Relaxed structures from a DFT study of Mn on Ga's site at the Ga core of the 90° Shockley partial in GaAs (F-43m)

They can include metastable forms and reference structures, such as a clean host or a free molecule. Learned potentials proposed many of the starting structures, and made any amorphous part.

The defect in the dipole's cell (As288Ga287Mn, charge +1, net moment 5 μB), relaxed in r2SCAN:
576
Lattice="19.6274 -19.6999 0.0151 21.968 19.6999 -0.0305 0 0 16.0337" pbc="T T T"
As 10.979 -10.263 0.018
As 17.97 -10.247 0.007
Ga 20.291 -9.436 0.005
As 20.317 -6.975 0.011
As 27.198 -6.991 0.005
Ga 22.636 -6.159 0.006
Ga 29.5 -6.195 0.025
Ga 8.591 -6.139 0.01
As 8.507 -3.685 0.009
As 22.749 -3.696 0.008
As 29.555 -3.738 0.017
Ga 3.825 -2.867 0.001
Ga 18.15 -2.867 -0.003
Ga 25.07 -2.867 -0.001
As 18.476 -0.417 0.001
As 35.456 2.829 -0.003
As 21.135 2.872 0.006
As 14.378 3.047 0.02
Ga 23.47 3.707 -0.001
Ga 16.657 3.784 0.038
As 30.603 6.097 0.029
As 16.724 6.214 0.025
As 23.581 6.161 0.002
Ga 32.941 6.95 -0.004
Ga 12.146 7.025 0.008
Ga 19.018 7.009 0.012
Ga 25.911 6.971 0.003
As 12.136 9.446 0.005
As 25.945 9.431 -0.003
As 19.031 9.454 0.009
Ga 14.435 10.229 0.039
Ga 28.27 10.248 0.006
Ga 21.328 10.275 -0.003
As 21.287 12.73 -0.011
As 28.243 12.712 -0.011
Ga 16.69 13.478 -0.006
Ga 23.59 13.55 -0.017
Ga 18.853 16.806 -0.027
Ga 30.588 3.614 0.085
As 14.405 12.665 0.075
Ga 31.867 -3.01 0.217
Ga 13.831 0.691 0.362
As 32.428 -0.621 0.722
Ga 11.602 0.604 1.466
As 34.725 -0.609 1.734
As 12.244 -3.601 1.887
Ga 24.302 0.424 1.936
Ga 39.304 0.437 1.942
As 10.986 2.951 1.944
Ga 6.516 3.751 1.942
As 22.004 19.282 1.931
As 17.003 -16.811 1.997
Ga 19.312 -15.985 1.996
As 19.184 -13.531 2.002
As 26.062 -13.51 1.98
Ga 14.477 -12.741 2.009
Ga 21.492 -12.719 1.997
As 14.464 -10.257 2.004
As 21.443 -10.263 2.004
As 28.308 -10.249 1.997
Ga 30.613 -9.487 2.017
Ga 9.815 -9.403 2.026
Ga 16.798 -9.426 2.011
Ga 23.748 -9.446 2.001
As 30.601 -7.064 2.018
As 16.824 -6.953 2.017
As 23.764 -6.99 2.008
As 9.825 -6.914 2.011
Ga 26.067 -6.177 2.006
Ga 12.175 -6.077 1.957
Ga 19.164 -6.148 2.014
As 5.03 -3.675 2.015
As 19.276 -3.684 2.018
As 26.153 -3.719 2.005
Ga 35.103 -3.027 2.007
Ga 21.62 -2.861 2.006
Ga 28.458 -2.931 2.017
Ga 7.351 -2.8 2.038
Ga 14.666 -2.814 1.997
As 28.777 -0.475 1.952
As 21.936 -0.411 1.988
Ga 4.688 0.418 2.016
Ga 17.481 0.425 2.05
As 4.265 2.865 1.979
As 17.726 2.879 2.027
As 24.63 2.869 1.993
Ga 34.164 3.572 2.004
Ga 20.028 3.707 2.019
Ga 27.006 3.665 1.999
Ga 13.226 3.844 2.003
As 27.087 6.134 2.001
As 34.107 6.071 1.99
As 20.134 6.161 2.013
As 13.279 6.26 2.022
Ga 29.436 6.935 2.039
Ga 8.713 7.021 1.955
Ga 15.582 7.007 2.028
Ga 22.441 6.991 2.008
As 15.586 9.439 2.036
As 22.475 9.448 2.003
As 29.461 9.421 2.01
Ga 17.876 10.254 2.014
Ga 24.789 10.271 2
As 17.835 12.7 2.008
As 24.762 12.731 1.991
Ga 20.121 13.533 1.994
Ga 27.08 13.564 1.994
As 20.011 15.986 1.976
Ga 22.293 16.823 1.966
Ga 32.887 -6.289 2.122
As 15.192 -0.396 2.083
As 7.074 -0.34 2.114
As 31.712 2.769 2.137
As 32.85 -3.859 2.243
Ga 31.026 0.398 2.453
As 11.799 -0.392 3.717
Ga 11.18 -2.777 3.934
As 38.098 -0.422 3.89
Ga 27.626 0.404 3.906
Ga 35.708 0.42 3.868
Ga 9.857 3.828 3.948
As 20.456 -16.824 4.002
Ga 22.748 -15.997 4
As 15.686 -13.536 4.009
As 22.629 -13.547 4.005
Ga 18.01 -12.713 4.007
Ga 24.919 -12.726 4
As 10.983 -10.273 4.022
As 17.97 -10.25 4.013
As 24.868 -10.28 4.009
Ga 27.159 -9.474 4.005
Ga 13.306 -9.398 4.009
Ga 20.292 -9.439 4.011
As 20.315 -6.979 4.016
As 27.152 -7.041 4.013
As 13.321 -6.912 3.995
Ga 29.459 -6.325 4.019
Ga 22.633 -6.161 4.012
Ga 15.671 -6.109 4.029
Ga 8.67 -6.017 4.017
As 29.45 -3.912 4.006
As 36.237 -3.758 4.028
As 22.738 -3.702 4.011
As 15.764 -3.638 4.048
As 8.694 -3.509 4.012
Ga 3.783 -2.882 3.999
Ga 25.056 -2.88 4.005
Ga 18.145 -2.847 4.032
As 3.455 -0.426 3.96
As 25.321 -0.425 3.981
Ga 1.14 0.421 3.961
Ga 20.85 0.422 4.036
As 28.144 2.824 4.027
As 14.299 2.879 3.981
As 21.154 2.871 4.017
As 35.432 2.861 3.989
As 7.585 3 3.975
Ga 16.589 3.698 4.022
Ga 23.486 3.702 4.004
Ga 37.772 3.705 3.968
As 16.687 6.15 4.024
As 23.597 6.163 4.006
As 9.851 6.253 3.957
Ga 32.944 6.936 4.004
Ga 12.14 7.036 4.018
Ga 18.986 6.97 4.015
Ga 25.927 6.984 4.003
As 19.013 9.421 4.012
As 12.13 9.46 4.02
As 25.969 9.453 3.999
Ga 14.439 10.21 4.047
Ga 21.31 10.254 4.006
Ga 28.3 10.291 4.005
As 21.271 12.709 3.997
As 28.304 12.775 3.991
Ga 16.688 13.492 4.019
Ga 23.572 13.531 3.989
As 23.455 15.986 3.974
Ga 18.854 16.825 3.971
As 18.497 -0.403 4.095
Ga 14.076 0.407 4.095
Ga 30.571 3.607 4.131
As 30.598 6.091 4.07
As 14.421 12.637 4.083
Ga 31.66 -3.036 4.246
Ga 8.094 0.61 4.212
As 31.141 -0.634 4.774
Ga 10.303 0.61 5.315
As 28.836 -0.621 5.765
As 34.784 -0.474 5.916
Ga 39.259 0.424 5.911
As 10.946 2.927 5.912
As 21.983 19.286 5.933
As 16.976 -16.82 6.008
Ga 19.291 -15.994 6.009
As 19.172 -13.538 6.016
As 26.053 -13.509 6.021
Ga 14.516 -12.699 6.018
Ga 21.482 -12.725 6.015
As 21.433 -10.268 6.019
As 28.308 -10.251 6.011
As 14.484 -10.23 6.014
Ga 23.738 -9.456 6.018
Ga 30.607 -9.469 6.036
Ga 9.816 -9.409 6.023
Ga 16.814 -9.417 6.02
As 16.84 -6.952 6.026
As 23.749 -7.002 6.021
As 30.599 -7.042 6.044
As 9.824 -6.919 6.017
Ga 26.053 -6.208 6.021
Ga 12.166 -6.065 6.016
Ga 19.176 -6.149 6.025
As 26.113 -3.76 6.019
As 4.992 -3.713 5.996
As 19.29 -3.69 6.031
As 12.216 -3.579 6.024
Ga 28.413 -3.025 5.991
Ga 21.631 -2.867 6.024
Ga 35.078 -2.937 6.015
Ga 7.295 -2.828 5.982
As 6.743 -0.416 5.985
As 21.952 -0.418 6.039
Ga 4.47 0.409 6.002
Ga 24.28 0.434 6.01
As 4.243 2.871 5.995
As 17.696 2.868 6.029
As 24.614 2.877 6.017
Ga 13.23 3.727 5.98
Ga 20.014 3.691 6.017
Ga 26.973 3.693 6.005
Ga 34.246 3.689 6.032
Ga 6.503 3.752 6.002
As 20.123 6.149 6.017
As 34.163 6.149 6.006
As 13.261 6.174 6.002
As 27.076 6.153 6.014
Ga 8.709 7.015 5.973
Ga 15.556 6.971 6.026
Ga 22.435 6.975 6.009
Ga 29.421 6.963 6.046
As 15.574 9.411 6.045
As 22.467 9.432 6.007
As 29.456 9.438 6.017
Ga 17.868 10.228 6.015
Ga 24.782 10.251 6.002
As 17.836 12.673 6.01
As 24.746 12.709 5.992
Ga 20.114 13.531 5.998
Ga 27.061 13.534 5.986
As 20.002 15.989 5.981
Ga 22.283 16.825 5.974
Ga 32.895 -6.279 6.096
Ga 14.618 -2.783 6.075
Ga 17.306 0.427 6.1
As 31.915 2.825 6.148
As 32.864 -3.847 6.173
As 14.916 -0.333 6.248
Ga 32.555 0.445 6.453
As 10.167 -0.395 7.588
Ga 10.795 -2.775 7.915
As 25.488 -0.425 7.948
Ga 27.885 0.416 7.902
Ga 35.938 0.392 7.875
Ga 9.873 3.781 7.919
As 20.453 -16.825 8.017
Ga 22.749 -16 8.019
As 15.688 -13.53 8.024
As 22.638 -13.545 8.021
Ga 18.011 -12.708 8.025
Ga 24.927 -12.705 8.028
As 10.981 -10.264 8.031
As 24.887 -10.256 8.026
As 17.97 -10.246 8.027
Ga 13.308 -9.408 8.024
Ga 20.291 -9.435 8.026
Ga 27.186 -9.446 8.022
As 20.316 -6.974 8.032
As 27.198 -6.996 8.027
As 13.333 -6.926 8.015
Ga 22.636 -6.158 8.028
Ga 29.498 -6.195 8.041
Ga 8.588 -6.141 8.016
Ga 15.682 -6.127 8.037
As 36.227 -3.786 8.003
As 8.495 -3.687 7.998
As 22.749 -3.696 8.029
As 29.555 -3.738 8.033
Ga 3.792 -2.883 8.004
Ga 18.155 -2.865 8.044
Ga 25.07 -2.867 8.019
As 3.443 -0.429 8.039
As 38.238 -0.432 7.953
Ga 1.107 0.414 8.008
Ga 7.88 0.371 7.964
Ga 20.816 0.422 8.031
As 35.457 2.827 8.015
As 7.646 2.854 7.968
As 21.134 2.868 8.026
As 28.183 2.853 7.985
As 14.351 2.989 8.014
Ga 23.468 3.704 8.019
Ga 37.77 3.712 7.998
Ga 16.634 3.752 8.026
As 30.604 6.097 8.044
As 9.845 6.211 7.968
As 16.706 6.188 8.03
As 23.58 6.158 8.018
Ga 32.943 6.949 8.01
Ga 12.137 7.001 7.993
Ga 19.002 6.992 8.02
Ga 25.911 6.968 8.019
As 12.132 9.428 8.008
As 19.019 9.439 8.022
As 25.943 9.427 8.011
Ga 14.428 10.22 8.046
Ga 28.269 10.244 8.02
Ga 21.317 10.262 8.01
As 21.273 12.716 8.003
As 28.239 12.707 7.998
Ga 16.687 13.473 8.007
Ga 23.575 13.535 7.994
As 23.459 15.99 7.979
Ga 18.851 16.804 7.99
As 15.786 -3.663 8.054
As 18.476 -0.417 8.066
Ga 30.589 3.614 8.1
As 14.401 12.657 8.088
Ga 31.868 -3.01 8.233
Ga 13.802 0.621 8.312
As 32.432 -0.621 8.737
Ga 11.529 0.61 9.326
As 34.727 -0.611 9.752
As 12.157 -3.514 9.931
As 10.998 2.965 9.902
As 16.998 -16.814 10.021
Ga 19.305 -15.986 10.023
As 26.077 -13.554 10.017
As 19.182 -13.533 10.025
Ga 14.476 -12.745 10.029
Ga 21.489 -12.719 10.024
As 14.464 -10.261 10.028
As 21.444 -10.264 10.026
As 28.314 -10.277 10.02
Ga 30.613 -9.498 10.023
Ga 9.815 -9.41 10.036
Ga 16.799 -9.431 10.034
Ga 23.747 -9.444 10.029
As 30.601 -7.073 10.029
As 16.828 -6.96 10.046
As 23.767 -6.99 10.029
As 9.815 -6.922 10.019
Ga 19.167 -6.154 10.039
Ga 26.07 -6.179 10.026
Ga 12.147 -6.021 9.984
As 4.986 -3.709 10.014
As 26.157 -3.721 10.022
Ga 35.103 -3.03 10.023
Ga 7.3 -2.871 10.021
Ga 21.625 -2.863 10.031
Ga 28.461 -2.933 10.034
Ga 14.603 -2.818 10.046
As 28.782 -0.476 9.968
As 21.947 -0.414 10.019
Ga 4.613 0.411 10.03
Ga 24.309 0.424 9.96
Ga 39.288 0.433 9.978
As 4.284 2.864 10.005
As 17.703 2.882 10.038
As 24.63 2.868 10.011
Ga 34.163 3.571 10.021
Ga 6.568 3.693 9.985
Ga 20.017 3.702 10.03
Ga 27.007 3.664 10.017
Ga 13.222 3.874 9.958
As 27.086 6.131 10.017
As 34.106 6.07 10.007
As 20.124 6.156 10.026
As 13.276 6.28 10.02
Ga 8.726 6.986 9.989
Ga 15.582 7.013 10.028
Ga 22.434 6.983 10.021
As 15.584 9.443 10.046
As 22.465 9.439 10.017
As 29.458 9.416 10.025
Ga 17.875 10.255 10.026
Ga 24.779 10.256 10.013
As 17.832 12.7 10.024
As 24.744 12.714 10.002
Ga 20.118 13.53 10.01
Ga 27.059 13.533 10.001
As 20.007 15.983 9.995
Ga 22.288 16.817 9.987
As 21.98 19.276 9.987
Ga 32.886 -6.293 10.135
As 19.283 -3.69 10.052
As 6.976 -0.418 10.063
As 15.078 -0.383 10.142
Ga 17.423 0.433 10.097
Ga 29.436 6.932 10.054
As 31.712 2.769 10.153
As 32.85 -3.863 10.258
Ga 31.029 0.397 10.468
As 10.808 -0.266 11.635
Ga 10.912 -2.722 11.928
As 38.087 -0.425 11.921
Ga 27.636 0.403 11.922
Ga 35.7 0.418 11.89
As 20.469 -16.824 12.022
Ga 22.765 -16.002 12.021
As 22.638 -13.552 12.025
As 15.683 -13.541 12.027
Ga 18.007 -12.718 12.027
Ga 24.934 -12.742 12.021
As 10.977 -10.272 12.038
As 17.972 -10.258 12.031
As 24.876 -10.292 12.027
Ga 27.166 -9.484 12.022
Ga 13.296 -9.389 12.021
Ga 20.292 -9.444 12.03
As 20.321 -6.986 12.034
As 27.156 -7.05 12.029
As 13.305 -6.895 12.003
Ga 29.462 -6.331 12.034
Ga 22.636 -6.162 12.03
Ga 8.622 -6.105 12.026
Ga 15.661 -6.112 12.048
As 29.453 -3.917 12.022
As 36.238 -3.758 12.047
As 22.748 -3.704 12.029
As 8.573 -3.632 12.013
Ga 3.792 -2.894 12.021
Ga 25.064 -2.88 12.022
As 3.481 -0.437 12.011
As 25.334 -0.426 11.997
Ga 1.155 0.422 12
Ga 8.28 0.459 11.966
As 28.146 2.824 12.044
As 7.726 2.879 11.989
As 21.143 2.872 12.031
As 35.427 2.859 12.008
As 14.284 3.049 12.013
Ga 23.481 3.698 12.019
Ga 37.767 3.701 11.988
Ga 9.975 3.757 11.986
Ga 16.619 3.754 12.031
As 9.881 6.197 11.988
As 16.694 6.194 12.039
As 23.587 6.157 12.021
Ga 32.942 6.936 12.02
Ga 12.146 7.046 12.029
Ga 18.999 6.988 12.029
Ga 25.918 6.971 12.019
As 19.018 9.435 12.028
As 25.953 9.435 12.015
As 12.131 9.467 12.032
Ga 21.315 10.26 12.022
Ga 28.281 10.26 12.022
As 21.274 12.713 12.015
As 28.264 12.732 12.005
Ga 16.69 13.493 12.036
Ga 23.575 13.531 12.007
As 23.46 15.985 11.993
Ga 18.855 16.824 11.992
As 15.741 -3.638 12.069
Ga 18.129 -2.853 12.052
As 18.471 -0.404 12.114
Ga 20.843 0.425 12.053
Ga 14.1 0.639 12.104
Ga 30.571 3.607 12.148
As 30.596 6.091 12.087
Ga 14.443 10.212 12.061
As 14.422 12.638 12.099
Ga 31.662 -3.039 12.262
As 31.145 -0.636 12.789
As 28.84 -0.623 13.782
As 34.778 -0.476 13.937
As 7.019 -0.4 13.943
Ga 39.265 0.425 13.933
Mn 11.715 0.478 13.903
As 16.979 -16.82 14.023
Ga 19.295 -15.996 14.023
As 26.087 -13.552 14.019
As 19.173 -13.54 14.032
Ga 14.512 -12.701 14.031
Ga 21.483 -12.728 14.029
As 21.436 -10.272 14.035
As 28.317 -10.265 14.026
As 14.481 -10.232 14.02
Ga 23.74 -9.455 14.027
Ga 9.812 -9.417 14.044
Ga 16.813 -9.423 14.033
As 16.842 -6.961 14.033
As 23.753 -7.003 14.035
As 9.808 -6.931 14.035
Ga 19.178 -6.155 14.035
Ga 26.056 -6.207 14.034
Ga 12.137 -6.04 14.009
As 26.118 -3.76 14.034
As 5.004 -3.704 14.024
As 19.296 -3.698 14.036
As 12.118 -3.54 13.987
Ga 28.417 -3.027 14.007
Ga 7.319 -2.856 14.015
Ga 21.636 -2.869 14.034
Ga 35.077 -2.938 14.033
As 21.962 -0.421 14.042
Ga 4.654 0.413 13.968
Ga 24.288 0.435 14.02
As 4.297 2.863 13.997
As 11.045 2.909 13.998
As 17.684 2.903 14.048
As 24.613 2.878 14.031
Ga 6.579 3.692 14
Ga 20.019 3.701 14.033
Ga 26.973 3.692 14.021
As 20.124 6.159 14.035
As 27.073 6.151 14.031
As 34.159 6.15 14.023
As 13.291 6.275 14.035
Ga 8.734 6.995 13.991
Ga 22.438 6.98 14.026
As 22.47 9.438 14.025
As 29.45 9.433 14.035
Ga 17.885 10.249 14.035
Ga 24.785 10.255 14.021
As 17.846 12.689 14.029
As 24.751 12.716 14.012
Ga 20.125 13.542 14.017
Ga 27.068 13.536 14.01
As 20.013 15.997 14.001
Ga 22.298 16.828 13.997
As 21.996 19.287 13.961
Ga 30.612 -9.472 14.056
As 30.601 -7.044 14.062
Ga 32.896 -6.281 14.114
Ga 14.529 -2.8 14.061
Ga 17.282 0.473 14.091
Ga 34.242 3.689 14.05
Ga 13.239 3.865 14.064
Ga 15.592 7.017 14.056
Ga 29.419 6.959 14.065
As 15.591 9.447 14.066
As 32.864 -3.849 14.191
As 31.912 2.825 14.167
As 14.766 -0.317 14.25
Ga 32.55 0.444 14.473
As 10.298 -0.426 15.77
Ga 27.885 0.416 15.918
Ga 35.935 0.394 15.89
As 20.469 -16.825 16.021
Ga 22.765 -16.007 16.017
As 15.687 -13.529 16.037
As 22.646 -13.549 16.026
Ga 18.01 -12.708 16.038
Ga 24.933 -12.707 16.01
As 24.89 -10.257 16.026
Ga 13.307 -9.411 16.024
Ga 27.187 -9.44 16.026
As 13.331 -6.932 15.995
Ga 15.678 -6.129 16.031
As 36.229 -3.783 16.021
As 15.779 -3.662 16.016
Ga 10.819 -2.808 16
As 3.563 -0.406 16.014
As 25.487 -0.424 15.962
As 38.234 -0.431 15.967
Ga 1.184 0.42 15.998
Ga 8.01 0.415 16.018
Ga 20.819 0.427 16.016
As 7.692 2.879 16.008
As 28.182 2.853 16.002
Ga 37.77 3.714 16.012
Ga 9.936 3.786 15.969
As 9.863 6.217 15.998
As 23.485 16.007 16.002
